Relaxed point defects in Ga2BiP (I-42d)

Each is one defect in a periodic cell, named by the atoms that it adds and removes. Nearby atoms may have rearranged, and its site needn't be the most stable one. Unless it was free, the lattice is the bulk crystal's, which may come from another functional.

Cl in place of one P atom (Bi12ClGa24P11), loosely relaxed in r2SCAN+rVV10:
48
Lattice="2.9387 -8.8161 -5.7886 2.9387 8.8161 -5.7886 8.8161 -2.9387 5.7886" pbc="T T T"
Bi 5.829 0.037 -11.449
Bi 5.905 -3.066 -8.86
Ga 6.789 -0.764 -7.724
Ga 4.782 0.848 -7.724
Ga 4.454 -4.656 -7.265
Bi 8.593 -2.622 -6.022
Bi 3.212 2.645 -5.957
P 5.96 -5.785 -5.835
Bi 2.998 -2.844 -5.846
Bi 8.803 2.87 -5.752
P 5.874 5.852 -5.785
Cl 5.903 -0.033 -4.92
Ga 10.535 -1.464 -4.529
Ga 4.772 -7.204 -4.413
Ga 12.851 -4.538 -4.355
Ga 7.15 -4.266 -4.413
Ga 4.754 4.248 -4.448
Ga 4.429 -1.629 -3.887
Ga 7.356 1.572 -3.879
P 11.68 -2.951 -3.06
P 5.843 -8.757 -2.995
Bi 2.95 -5.756 -3.032
Bi 8.822 -5.814 -2.928
P 11.752 2.941 -2.884
Bi 8.816 5.904 -2.852
P 5.915 -3.029 -2.774
P 5.904 3.015 -2.794
Bi 9.003 -0.133 -2.734
Bi 2.791 0.062 -2.677
Ga 10.35 -9.983 -1.465
Ga 7.328 -7.611 -1.518
Ga 10.286 -4.05 -1.48
Ga 4.397 -4.193 -1.384
Ga 7.34 -1.774 -1.354
Ga 10.442 1.663 -1.361
Ga 4.468 1.769 -1.403
Ga 1.35 -1.772 -1.303
Ga 7.29 4.255 -1.337
P 8.842 -8.754 -0.09
P 8.799 2.874 -0.083
P 8.831 -2.963 0.049
Bi 5.876 -0.007 0.059
Ga 9.992 -7.232 1.347
Ga 10.082 -1.437 1.398
Ga 7.598 -4.409 1.485
Ga 4.098 -1.497 1.469
Ga 7.644 1.488 1.463
P 8.876 0.023 2.862

Cl in place of one P atom (Bi12ClGa24P11, charge +1, atomic moments summing to 0.7 μB), loosely relaxed in r2SCAN+rVV10:
48
Lattice="2.9387 -8.8161 -5.7886 2.9387 8.8161 -5.7886 8.8161 -2.9387 5.7886" pbc="T T T"
Bi 5.836 0.036 -11.46
Bi 5.879 -3.082 -8.847
Ga 6.793 -0.732 -7.769
Ga 4.735 0.914 -7.777
Ga 4.435 -4.683 -7.248
Bi 8.573 -2.653 -6.029
Bi 3.201 2.681 -5.95
P 5.968 -5.793 -5.835
Bi 2.996 -2.882 -5.814
P 5.872 5.869 -5.772
Bi 8.808 2.878 -5.749
Cl 5.893 -0.033 -5.024
Ga 10.511 -1.46 -4.54
Ga 4.78 -7.223 -4.422
Ga 12.853 -4.51 -4.363
Ga 7.132 -4.28 -4.401
Ga 4.779 4.251 -4.43
Ga 4.457 -1.613 -3.909
Ga 7.351 1.55 -3.916
Bi 3.003 -5.714 -3.051
P 11.659 -2.972 -3.053
P 5.869 -8.745 -2.983
Bi 8.839 -5.811 -2.934
P 11.741 2.948 -2.871
P 5.921 -3.019 -2.772
P 5.923 2.993 -2.795
Bi 8.81 5.9 -2.843
Bi 8.981 -0.137 -2.73
Bi 2.814 0.062 -2.689
Ga 10.342 -9.989 -1.464
Ga 7.341 -7.586 -1.51
Ga 10.276 -4.068 -1.453
Ga 4.414 -4.166 -1.357
Ga 10.424 1.666 -1.362
Ga 4.478 1.76 -1.4
Ga 1.366 -1.762 -1.318
Ga 7.34 -1.782 -1.343
Ga 7.297 4.238 -1.323
P 8.844 -8.759 -0.084
P 8.806 2.868 -0.059
P 8.827 -2.967 0.056
Bi 5.888 -0.009 0.069
Ga 9.946 -7.244 1.374
Ga 10.083 -1.45 1.398
Ga 7.593 -4.404 1.496
Ga 4.104 -1.495 1.478
Ga 7.652 1.477 1.478
P 8.881 0.003 2.867

Cl in place of one P atom (Bi32ClGa64P31, charge +2), relaxed in r2SCAN+rVV10:
128
Lattice="0 -11.7549 -11.5771 -11.7549 0 -11.5771 11.7549 0 -11.5771" pbc="T T T"
Ga -1.63 -10.345 -30.623
Cl 0.021 -11.751 -28.96
Bi -2.957 -8.789 -28.893
Ga -4.736 -10.28 -27.502
Ga -1.172 -7.317 -27.49
Ga 1.399 -10.113 -27.27
Bi -2.978 -11.675 -25.985
P -0.028 -8.764 -25.997
P 5.869 -8.814 -26.045
Ga -7.358 -9.996 -24.618
Ga 4.399 -9.976 -24.591
Ga -4.394 -7.633 -24.592
Ga 1.494 -7.595 -24.574
Ga -1.477 -4.109 -24.617
Ga -1.453 -9.977 -24.535
Bi -5.862 -11.735 -23.177
P -8.805 -8.811 -23.157
P 8.809 -8.811 -23.152
Bi -0.014 -5.856 -23.158
Bi 0 -11.752 -23.116
P -2.943 -8.801 -23.12
P 2.938 -8.807 -23.134
Ga -9.98 -10.327 -21.771
Ga -1.77 -1.424 -21.773
Ga -4.115 -10.298 -21.696
Ga 1.764 -10.282 -21.69
Ga 7.595 -10.282 -21.746
Ga -7.635 -7.332 -21.713
Ga -1.756 -7.323 -21.692
Ga 4.124 -7.318 -21.705
Ga -4.119 -4.416 -21.714
Ga 1.774 -4.424 -21.724
P -8.77 -11.733 -20.293
Bi -5.876 -8.806 -20.278
Bi -0.004 -8.811 -20.26
Bi 5.87 -8.812 -20.266
Bi -0.069 -2.972 -20.341
P -2.935 -11.752 -20.241
P 2.936 -11.75 -20.242
P -8.805 -5.879 -20.243
P -2.947 -5.868 -20.245
P 2.937 -5.865 -20.246
P 8.818 -5.883 -20.244
Ga 1.612 -1.38 -19.02
Ga -7.299 -10.58 -18.823
Ga -1.452 -10.572 -18.809
Ga 4.408 -10.561 -18.812
Ga -4.423 -7.058 -18.813
Ga 1.463 -7.06 -18.817
Ga 7.328 -7.057 -18.816
Ga -10.301 -7.031 -18.808
Ga -7.328 -4.693 -18.811
Ga -1.451 -4.72 -18.806
Ga 4.425 -4.691 -18.816
Ga -4.457 -1.169 -18.824
P 0.002 -11.752 -17.351
P -5.861 -11.749 -17.355
Bi -8.787 -8.801 -17.424
Bi -2.938 -8.813 -17.385
Bi 2.937 -8.809 -17.368
P -5.875 -5.875 -17.356
P 0.001 -5.89 -17.354
P 5.877 -5.873 -17.352
Bi -2.964 -2.946 -17.427
Bi 2.954 -2.956 -17.318
Ga -4.689 -10.26 -15.919
Ga 1.182 -10.271 -15.92
Ga -1.188 -7.367 -15.922
Ga -7.055 -7.348 -15.919
Ga 4.694 -7.35 -15.921
Ga -10.565 -4.38 -15.926
Ga -4.697 -4.397 -15.919
Ga 1.175 -4.431 -15.908
Ga 7.065 -4.395 -15.924
Ga -7.067 -1.487 -15.919
Ga 4.733 -1.471 -15.925
Ga -1.399 -1.643 -15.687
Bi -2.94 -11.752 -14.49
Bi 2.941 -11.75 -14.488
P -0.002 -8.815 -14.466
P 5.88 -8.804 -14.461
Bi -8.815 -5.867 -14.488
Bi -2.941 -5.882 -14.486
Bi 2.947 -5.878 -14.462
Bi 8.808 -5.873 -14.467
P -5.868 -2.932 -14.468
P 5.878 -2.945 -14.461
P 0.028 -2.988 -14.414
Bi 2.978 -0.075 -14.405
Ga -1.497 -9.985 -13.044
Ga -4.405 -7.629 -13.034
Ga 1.478 -7.641 -13.032
Ga -1.496 -4.155 -12.992
Ga -7.35 -4.118 -13.035
Ga 4.397 -4.117 -13.015
Ga -10.257 -1.763 -13.044
Ga -4.399 -1.772 -13.012
Ga 1.454 -1.775 -12.954
Ga 7.361 -1.751 -13.042
Bi 0.001 -11.75 -11.639
Bi -5.876 -5.873 -11.593
Bi 0.016 -5.889 -11.576
Bi 5.879 -5.874 -11.585
P -8.81 -2.938 -11.575
P -2.939 -2.942 -11.554
P 8.808 -2.94 -11.583
Bi 5.862 -0.013 -11.605
P 2.945 -2.95 -11.541
Ga -7.597 -1.467 -10.164
Ga -1.777 -7.322 -10.147
Ga -4.125 -4.428 -10.125
Ga 1.757 -4.424 -10.111
Ga -1.765 -1.467 -10.111
Ga 4.117 -1.449 -10.119
Bi 0.073 -8.772 -8.773
Bi -5.871 -2.935 -8.685
Bi 0.004 -2.938 -8.682
Bi 5.875 -2.945 -8.701
P 8.767 -0.018 -8.722
Ga -1.462 -4.688 -7.241
Ga -4.409 -1.185 -7.234
Ga 1.454 -1.177 -7.233
P 0.001 -5.859 -5.78
Bi -2.933 -2.936 -5.793
Bi 2.942 -2.934 -5.809
P 5.859 0 -5.779
Ga -1.18 -1.475 -4.345
P 0.004 -2.932 -2.892

Cl in place of one P atom (Bi12ClGa24P11, charge +2), relaxed in HSE06:
48
Lattice="2.9387 -8.8161 -5.7886 2.9387 8.8161 -5.7886 8.8161 -2.9387 5.7886" pbc="T T T"
Bi 5.805 -2.979 -8.753
Ga 4.233 1.409 -7.469
Ga 7.481 -1.383 -7.447
Ga 4.417 -4.723 -7.229
P 5.901 -5.879 -5.801
Cl 5.898 -0.005 -5.792
Bi 8.807 -2.947 -5.74
Bi 2.917 2.955 -5.736
Ga 4.71 -7.375 -4.403
Ga 12.93 -4.384 -4.396
Ga 10.566 -1.436 -4.381
Ga 4.713 4.431 -4.353
Ga 7.058 -4.434 -4.316
Ga 4.463 -1.621 -4.127
Ga 7.275 1.603 -4.129
Bi 3.01 -5.848 -2.975
P 11.699 -2.966 -2.95
P 5.91 -8.795 -2.94
Bi 8.825 -5.883 -2.894
P 5.896 -2.97 -2.857
P 5.861 2.987 -2.868
Bi 8.86 -0.072 -2.81
Bi 2.903 0.073 -2.816
Ga 10.292 -10.001 -1.473
Ga 7.364 -7.638 -1.454
Ga 10.255 -4.119 -1.454
Ga 4.397 -4.138 -1.42
Ga 1.444 -1.769 -1.443
Ga 7.311 -1.762 -1.38
Ga 4.465 1.76 -1.404
Ga 10.305 1.767 -1.442
Ga 7.349 4.16 -1.426
Bi 11.734 -5.895 -0.066
P 8.833 -8.819 -0.028
Bi 5.908 -5.877 -0.038
P 8.812 -2.958 0.007
P 2.937 -2.933 -0.018
Bi 5.896 0.013 0.037
P 8.815 2.939 -0.023
Ga 9.995 -7.345 1.432
Ga 4.147 -1.489 1.437
Ga 7.62 -4.409 1.462
Ga 9.972 -1.487 1.455
Ga 7.65 1.495 1.453
P 8.817 -5.888 2.875
Bi 5.881 -2.94 2.896
P 8.818 0.009 2.881
Bi 8.812 -2.933 5.759

Cl in place of one P atom (Bi12ClGa24P11, charge +1, atomic moments summing to 0.7 μB), loosely relaxed in HSE06:
48
Lattice="2.9387 -8.8161 -5.7886 2.9387 8.8161 -5.7886 8.8161 -2.9387 5.7886" pbc="T T T"
Bi 5.83 0.03 -11.449
Bi 5.868 -3.084 -8.849
Ga 6.803 -0.745 -7.784
Ga 4.719 0.93 -7.77
Ga 4.431 -4.688 -7.246
Bi 8.559 -2.64 -6.07
Bi 3.197 2.694 -5.967
P 5.964 -5.791 -5.828
Bi 3 -2.896 -5.808
P 5.87 5.867 -5.766
Bi 8.814 2.88 -5.738
Cl 5.9 -0.039 -5.037
Ga 10.486 -1.476 -4.54
Ga 4.779 -7.241 -4.427
Ga 12.849 -4.501 -4.358
Ga 7.157 -4.276 -4.411
Ga 4.771 4.254 -4.424
Ga 4.461 -1.619 -3.918
Ga 7.345 1.557 -3.914
Bi 3.01 -5.718 -3.057
P 5.881 -8.746 -2.977
P 11.65 -2.968 -3.04
Bi 8.836 -5.816 -2.931
P 11.737 2.945 -2.869
P 5.927 -3.026 -2.778
P 5.92 3.003 -2.784
Bi 8.8 5.89 -2.839
Bi 8.988 -0.137 -2.727
Bi 2.824 0.07 -2.696
Ga 10.337 -9.999 -1.467
Ga 7.349 -7.582 -1.498
Ga 4.42 -4.168 -1.352
Ga 10.275 -4.087 -1.447
Ga 10.421 1.662 -1.353
Ga 4.482 1.757 -1.387
Ga 1.372 -1.758 -1.324
Ga 7.342 -1.772 -1.348
Ga 7.284 4.255 -1.304
P 8.836 -8.781 -0.074
P 8.806 2.881 -0.062
P 8.835 -2.954 0.051
Bi 5.898 -0.004 0.066
Ga 9.944 -7.252 1.374
Ga 10.098 -1.44 1.392
Ga 7.597 -4.396 1.492
Ga 4.12 -1.492 1.472
Ga 7.651 1.484 1.472
P 8.874 0.001 2.862

Cl in place of one P atom (Bi12ClGa24P11), loosely relaxed in HSE06:
48
Lattice="2.9387 -8.8161 -5.7886 2.9387 8.8161 -5.7886 8.8161 -2.9387 5.7886" pbc="T T T"
Bi 5.824 0.034 -11.438
Bi 5.912 -3.056 -8.86
Ga 6.795 -0.769 -7.727
Ga 4.777 0.853 -7.712
Ga 4.453 -4.65 -7.272
Bi 8.572 -2.608 -6.052
Bi 3.217 2.637 -5.985
P 5.954 -5.784 -5.834
Bi 2.996 -2.85 -5.843
P 5.869 5.843 -5.784
Bi 8.803 2.871 -5.742
Cl 5.902 -0.03 -4.91
Ga 10.509 -1.477 -4.53
Ga 4.767 -7.214 -4.411
Ga 12.85 -4.523 -4.355
Ga 7.17 -4.271 -4.418
Ga 4.734 4.244 -4.447
Ga 4.43 -1.632 -3.894
Ga 7.36 1.578 -3.871
P 11.676 -2.937 -3.054
P 5.852 -8.764 -2.991
Bi 2.941 -5.765 -3.031
Bi 8.823 -5.82 -2.92
P 11.748 2.937 -2.88
Bi 8.804 5.895 -2.857
P 5.919 -3.034 -2.781
P 5.903 3.024 -2.787
Bi 9.017 -0.132 -2.726
Bi 2.8 0.071 -2.682
Ga 10.341 -9.994 -1.47
Ga 7.33 -7.609 -1.506
Ga 10.288 -4.055 -1.48
Ga 4.4 -4.2 -1.386
Ga 7.346 -1.765 -1.365
Ga 4.472 1.766 -1.394
Ga 1.357 -1.763 -1.311
Ga 10.449 1.65 -1.345
Ga 7.275 4.272 -1.313
P 8.835 -8.772 -0.08
P 8.804 2.883 -0.086
P 8.837 -2.95 0.043
Bi 5.89 -0.007 0.053
Ga 9.992 -7.238 1.349
Ga 10.098 -1.426 1.39
Ga 7.602 -4.406 1.479
Ga 4.107 -1.494 1.456
Ga 7.644 1.494 1.459
P 8.871 0.017 2.86

Ge in place of one Ga atom (Bi12Ga23GeP12, charge -1), loosely relaxed in r2SCAN+rVV10:
48
Lattice="2.9387 -8.8161 -5.7886 2.9387 8.8161 -5.7886 8.8161 -2.9387 5.7886" pbc="T T T"
Bi 5.821 -2.936 -8.71
P 8.818 -0.023 -8.679
Bi 5.754 2.935 -8.728
Ga 4.391 -4.729 -7.267
Ga 7.316 -1.202 -7.251
Ga 4.357 1.174 -7.216
P 5.928 -5.862 -5.872
Bi 8.853 -2.913 -5.818
P 5.861 -0.009 -5.801
P 11.788 -0.032 -5.755
P 5.846 5.885 -5.799
Bi 3.127 -8.633 -5.523
Ga 7.116 -4.39 -4.378
Ga 12.965 -4.332 -4.446
Ga 7.07 1.47 -4.365
Ga 4.683 -1.477 -4.345
Ga 10.56 -1.459 -4.312
Ga 4.682 4.429 -4.329
Ge 5.423 -6.548 -3.573
Bi 8.852 -5.937 -2.913
P 5.849 -2.97 -2.92
P 11.731 -2.963 -2.907
Bi 2.91 -0.068 -2.872
Bi 8.781 -0.019 -2.883
P 5.886 2.939 -2.93
P 11.705 2.982 -2.888
Ga 10.278 -4.157 -1.456
Ga 4.303 -4.137 -1.485
Ga 4.408 1.738 -1.517
Ga 10.278 1.735 -1.459
Ga 7.354 4.118 -1.473
Ga 7.394 -7.732 -1.427
Ga 7.29 -1.782 -1.438
Ga 10.358 -10.091 -1.349
Ga 1.328 -1.699 -1.315
Bi 5.857 -5.895 -0.073
Bi 11.753 -5.903 -0.007
P 8.798 -2.967 -0.032
Bi 5.864 0.01 -0.008
Bi 11.731 -0.006 0.029
P 8.825 2.936 -0.026
Ga 9.93 -7.279 1.446
Ga 7.572 -4.405 1.422
Ga 4.101 -1.469 1.434
Ga 7.673 1.447 1.434
Ga 9.994 -1.523 1.457
Bi 5.878 -2.911 2.9
P 8.796 -0.056 2.885

Ge in place of one Ga atom (Bi12Ga23GeP12, charge -3), loosely relaxed in r2SCAN+rVV10:
48
Lattice="2.9387 -8.8161 -5.7886 2.9387 8.8161 -5.7886 8.8161 -2.9387 5.7886" pbc="T T T"
Bi 5.802 -2.774 -8.776
P 8.85 -0.1 -8.526
Ga 4.393 -4.608 -7.382
Ga 4.436 1.155 -7.254
Ga 7.422 -1.313 -7.079
P 6.407 -5.068 -6.32
P 5.902 -0.006 -5.772
P 5.791 5.869 -5.766
Bi 2.992 -8.678 -5.635
Bi 8.686 -3.116 -5.496
Ga 12.856 -4.311 -4.48
Ga 10.608 -1.524 -4.473
Ge 5.264 -7.2 -4.363
Ga 7.126 1.507 -4.383
Ga 4.691 -1.46 -4.335
Ga 4.613 4.423 -4.288
Ga 6.402 -5.061 -3.893
Bi 2.996 -5.965 -2.978
Bi 8.843 -0.034 -2.962
P 5.913 2.945 -2.964
Bi 8.857 -5.908 -2.942
P 5.801 -2.959 -2.866
P 11.724 -2.925 -2.903
P 11.736 2.951 -2.898
Bi 2.919 -0.021 -2.843
Bi 8.817 5.859 -2.831
Ga 7.475 -7.7 -1.452
Ga 10.267 -4.136 -1.451
Ga 7.306 -1.743 -1.459
Ga 10.253 1.737 -1.478
Ga 4.376 1.857 -1.477
Ga 10.361 -10.015 -1.45
Ga 4.285 -4.112 -1.44
Ga 1.343 -1.708 -1.351
Ga 7.245 4.168 -1.38
Bi 5.912 -5.876 -0.113
P 8.782 2.926 -0.052
P 8.921 -8.819 0.016
Bi 11.743 -5.876 0.001
P 8.782 -2.948 -0.023
Bi 5.779 -0.007 -0.013
Bi 11.762 -0.016 -0.03
Ga 7.579 -4.414 1.44
Ga 10.018 -1.517 1.434
Ga 7.623 1.431 1.379
Ga 10.026 -7.36 1.516
Ga 4.085 -1.53 1.525
P 8.811 -0.012 2.809

Ge in place of one Ga atom (Bi12Ga23GeP12, charge -2, atomic moments summing to 0.6 μB), loosely relaxed in r2SCAN+rVV10:
48
Lattice="2.9387 -8.8161 -5.7886 2.9387 8.8161 -5.7886 8.8161 -2.9387 5.7886" pbc="T T T"
Bi 5.816 -2.806 -8.785
Bi 5.861 2.874 -8.64
P 8.823 -0.1 -8.536
Ga 4.374 -4.616 -7.387
Ga 4.391 1.122 -7.198
Ga 7.4 -1.338 -7.101
P 6.423 -5.099 -6.397
P 5.9 -0.037 -5.776
P 5.819 5.878 -5.756
Bi 3.027 -8.641 -5.686
Bi 8.697 -3.117 -5.52
Ga 12.907 -4.296 -4.452
Ga 10.586 -1.519 -4.433
Ga 7.128 1.472 -4.389
Ga 4.685 -1.488 -4.343
Ga 4.647 4.413 -4.295
Ge 5.081 -7.148 -4.215
Ga 6.514 -5.029 -4.037
P 5.946 2.934 -2.977
Bi 8.838 -5.934 -2.918
P 5.807 -3.011 -2.902
P 11.723 -2.934 -2.896
Bi 2.931 -0.014 -2.878
Bi 8.833 -0.039 -2.934
Bi 8.823 5.877 -2.824
Ga 10.343 -9.964 -1.455
Ga 10.257 -4.131 -1.453
Ga 7.286 -1.773 -1.473
Ga 10.268 1.741 -1.472
Ga 4.423 1.823 -1.515
Ga 7.425 -7.699 -1.428
Ga 4.321 -4.11 -1.414
Ga 1.401 -1.701 -1.369
Ga 7.26 4.17 -1.393
Bi 5.91 -5.878 -0.074
P 8.814 2.964 -0.059
P 8.885 -8.818 0.032
Bi 11.737 -5.893 -0.012
P 8.773 -2.949 -0.027
Bi 5.795 -0.004 -0.024
Bi 11.754 -0.01 -0.006
Ga 7.629 1.471 1.349
Ga 9.996 -1.504 1.43
Ga 10.023 -7.359 1.509
Ga 7.594 -4.41 1.454
Ga 4.1 -1.504 1.518
P 8.791 0.011 2.794
P 8.815 -5.862 2.904

Ge in place of one Ga atom (Bi32Ga63GeP32, charge +1), relaxed in r2SCAN+rVV10:
128
Lattice="0 -11.7549 -11.5771 -11.7549 0 -11.5771 11.7549 0 -11.5771" pbc="T T T"
Ga -1.484 -10.603 -30.361
P -5.873 -11.753 -28.929
P 5.87 -11.743 -28.934
Bi 2.943 -8.816 -28.922
P 0.006 -5.875 -28.925
Ga -4.697 -10.275 -27.488
Ga 1.177 -10.274 -27.482
Ga -1.177 -7.354 -27.491
Bi -2.933 -11.75 -26.059
P -5.884 -8.817 -26.025
P 0 -8.811 -26.032
P 5.88 -8.812 -26.031
Ga -7.364 -10.026 -24.6
Ga -1.484 -9.993 -24.6
Ga 4.392 -9.992 -24.602
Ga -4.391 -7.634 -24.602
Ga 1.49 -7.634 -24.601
Ga -1.481 -4.117 -24.605
Bi 0.002 -11.75 -23.164
Bi 5.878 -11.749 -23.167
Bi 0.001 -5.876 -23.17
P -8.832 -8.828 -23.122
P -2.938 -8.811 -23.138
P 2.941 -8.813 -23.136
P 8.809 -8.807 -23.135
P -2.938 -2.936 -23.143
P 2.953 -2.944 -23.138
Ge -10.078 -10.291 -21.7
Ga -4.112 -10.296 -21.706
Ga 1.76 -10.299 -21.707
Ga 7.625 -10.294 -21.708
Ga -7.628 -7.334 -21.69
Ga -1.755 -7.326 -21.708
Ga 4.122 -7.328 -21.705
Ga -4.123 -4.427 -21.713
Ga 1.762 -4.429 -21.716
Ga -1.765 -1.469 -21.684
P 8.808 -11.752 -20.251
P -8.827 -11.743 -20.27
Bi -5.865 -8.809 -20.27
Bi 0 -8.813 -20.273
Bi 5.876 -8.813 -20.264
Bi 0.006 -2.944 -20.276
P -2.937 -11.752 -20.245
P 2.941 -11.751 -20.245
Bi 11.713 -8.786 -20.2
P -8.806 -5.869 -20.245
P -2.937 -5.873 -20.248
P 2.941 -5.873 -20.246
P 8.818 -5.875 -20.235
Ga -1.449 -10.572 -18.815
Ga 4.425 -10.573 -18.81
Ga -7.336 -10.537 -18.817
Ga -4.415 -7.051 -18.811
Ga 1.451 -7.055 -18.818
Ga 7.325 -7.057 -18.81
Ga -10.251 -7.042 -18.783
Ga -7.317 -4.688 -18.813
Ga -1.457 -4.691 -18.813
Ga 4.419 -4.694 -18.808
Ga -4.428 -1.184 -18.817
Ga 1.434 -1.18 -18.819
P 0.002 -11.753 -17.351
Bi -2.934 -8.814 -17.381
Bi 2.94 -8.809 -17.38
Bi 8.815 -8.803 -17.365
P 0.003 -5.868 -17.355
Bi -2.937 -2.932 -17.381
Bi 2.939 -2.927 -17.378
P -5.871 -5.873 -17.35
P 5.873 -5.876 -17.344
P -0.001 -0.002 -17.341
Ga -4.696 -10.256 -15.924
Ga 1.179 -10.26 -15.929
Ga 4.694 -7.366 -15.916
Ga -7.048 -7.349 -15.911
Ga -1.186 -7.346 -15.931
Ga -10.559 -4.387 -15.917
Ga -4.687 -4.387 -15.922
Ga 1.18 -4.387 -15.917
Ga 7.056 -4.388 -15.916
Ga -7.047 -1.492 -15.93
Ga -1.184 -1.492 -15.915
Ga 4.695 -1.474 -15.922
Bi 2.947 -11.752 -14.509
P -0.003 -8.803 -14.471
Bi -8.813 -5.875 -14.478
Bi -2.939 -5.874 -14.481
Bi 2.938 -5.883 -14.476
Bi 8.814 -5.873 -14.479
P -11.746 -2.93 -14.453
P -5.868 -2.935 -14.46
P 0 -2.939 -14.452
P 5.872 -2.934 -14.458
Bi 2.939 0 -14.476
Ga -1.508 -9.952 -13.05
Ga -4.396 -7.624 -13.024
Ga 1.463 -7.629 -13.021
Ga -7.348 -4.12 -13.031
Ga -1.492 -4.116 -13.026
Ga 4.388 -4.117 -13.024
Ga -10.218 -1.767 -13.048
Ga -4.38 -1.757 -13.031
Ga 1.483 -1.757 -13.019
Ga 7.358 -1.754 -13.024
Bi -5.875 -5.871 -11.581
Bi 0.003 -5.862 -11.586
Bi 5.87 -5.883 -11.592
P -2.938 -2.935 -11.557
P 2.939 -2.936 -11.558
Bi -5.859 0.001 -11.59
Ga -1.763 -7.306 -10.153
Ga -4.12 -4.418 -10.128
Ga 1.76 -4.413 -10.121
Ga -7.615 -1.451 -10.15
Ga -1.754 -1.448 -10.13
Ga 4.121 -1.448 -10.13
Bi -5.879 -2.933 -8.68
Bi -0.002 -2.934 -8.686
Bi 5.88 -2.937 -8.7
Ga -1.45 -4.689 -7.229
Ga -4.422 -1.172 -7.232
Ga 1.459 -1.177 -7.235
Bi -2.94 -2.934 -5.796
Bi 2.945 -2.937 -5.804
Ga -1.174 -1.484 -4.345
Bi -2.934 -0.002 -2.906
Bi -0.038 -0.02 -0.07

Ge in place of one Ga atom (Bi12Ga23GeP12, charge +1), loosely relaxed in HSE06:
48
Lattice="2.9387 -8.8161 -5.7886 2.9387 8.8161 -5.7886 8.8161 -2.9387 5.7886" pbc="T T T"
Bi 5.897 -2.955 -8.657
Bi 5.856 2.961 -8.614
Ga 4.385 -4.684 -7.208
Ga 7.343 -1.18 -7.233
Ga 4.384 1.157 -7.197
P 5.866 -5.887 -5.759
Bi 2.945 -2.92 -5.776
Bi 8.816 -2.926 -5.789
P 5.889 0.001 -5.782
Bi 2.956 2.957 -5.775
Bi 8.818 2.948 -5.729
Ge 4.611 -7.329 -4.332
Ga 7.077 -4.403 -4.313
Ga 12.951 -4.427 -4.288
Ga 4.701 -1.461 -4.33
Ga 10.563 -1.453 -4.337
Ga 7.055 1.464 -4.3
Ga 4.71 4.42 -4.329
P 5.858 -8.78 -2.916
Bi 8.831 -5.868 -2.887
P 5.893 -2.921 -2.892
P 11.753 -2.93 -2.898
Bi 2.954 0.013 -2.9
Bi 8.832 0.009 -2.878
P 5.869 2.947 -2.871
Bi 8.814 5.889 -2.867
Ga 10.28 -9.959 -1.459
Ga 7.329 -7.575 -1.427
Ga 4.479 -4.111 -1.41
Ga 10.292 -4.122 -1.442
Ga 1.521 -1.746 -1.448
Ga 7.36 -1.738 -1.434
Ga 4.41 1.732 -1.426
Ga 10.306 1.758 -1.442
Ga 7.344 4.13 -1.42
P 8.807 -8.805 -0.011
P 2.968 -2.937 0.005
P 8.83 -2.931 -0.002
Bi 5.907 0.018 0.008
P 8.841 2.949 -0.002
Bi 11.729 5.873 -0.027
Ga 10 -7.327 1.436
Ga 4.152 -1.441 1.443
Ga 7.645 -4.373 1.47
Ga 10.015 -1.465 1.452
Ga 7.643 1.497 1.453
P 8.833 -5.857 2.905
P 8.828 0.014 2.884

Ge in place of one Ga atom (Bi12Ga23GeP12, charge -1), relaxed in HSE06:
48
Lattice="2.9387 -8.8161 -5.7886 2.9387 8.8161 -5.7886 8.8161 -2.9387 5.7886" pbc="T T T"
Bi 5.816 -2.925 -8.715
P 8.813 -0.023 -8.684
Bi 5.745 2.931 -8.733
Ga 4.396 -4.721 -7.267
Ga 7.316 -1.204 -7.253
Ga 4.355 1.17 -7.218
P 5.923 -5.863 -5.861
Bi 8.855 -2.909 -5.819
P 5.862 -0.009 -5.796
P 11.793 -0.041 -5.768
P 5.837 5.885 -5.808
Bi 3.161 -8.609 -5.495
Ga 12.984 -4.323 -4.465
Ga 7.123 -4.391 -4.377
Ga 7.081 1.473 -4.364
Ga 4.676 -1.477 -4.339
Ga 10.566 -1.464 -4.314
Ga 4.67 4.433 -4.331
Ge 5.415 -6.55 -3.567
Bi 8.837 -5.934 -2.906
P 5.853 -2.973 -2.917
P 11.737 -2.976 -2.911
Bi 2.908 -0.066 -2.866
Bi 8.786 -0.021 -2.888
P 5.879 2.938 -2.93
P 11.709 2.979 -2.891
Ga 10.276 -4.162 -1.455
Ga 4.308 -4.147 -1.484
Ga 4.405 1.733 -1.507
Ga 10.27 1.736 -1.463
Ga 7.352 4.122 -1.472
Ga 7.388 -7.727 -1.428
Ga 7.299 -1.775 -1.44
Ga 10.367 -10.12 -1.349
Ga 1.315 -1.683 -1.316
Bi 5.861 -5.897 -0.08
Bi 11.756 -5.902 -0.009
P 8.803 -2.96 -0.023
Bi 5.861 0.006 -0.004
Bi 11.731 0.001 0.019
P 8.82 2.935 -0.02
Ga 9.931 -7.285 1.435
Ga 7.57 -4.41 1.418
Ga 4.1 -1.478 1.434
Ga 7.656 1.449 1.44
Ga 10.005 -1.512 1.462
Bi 5.878 -2.917 2.894
P 8.79 -0.052 2.892
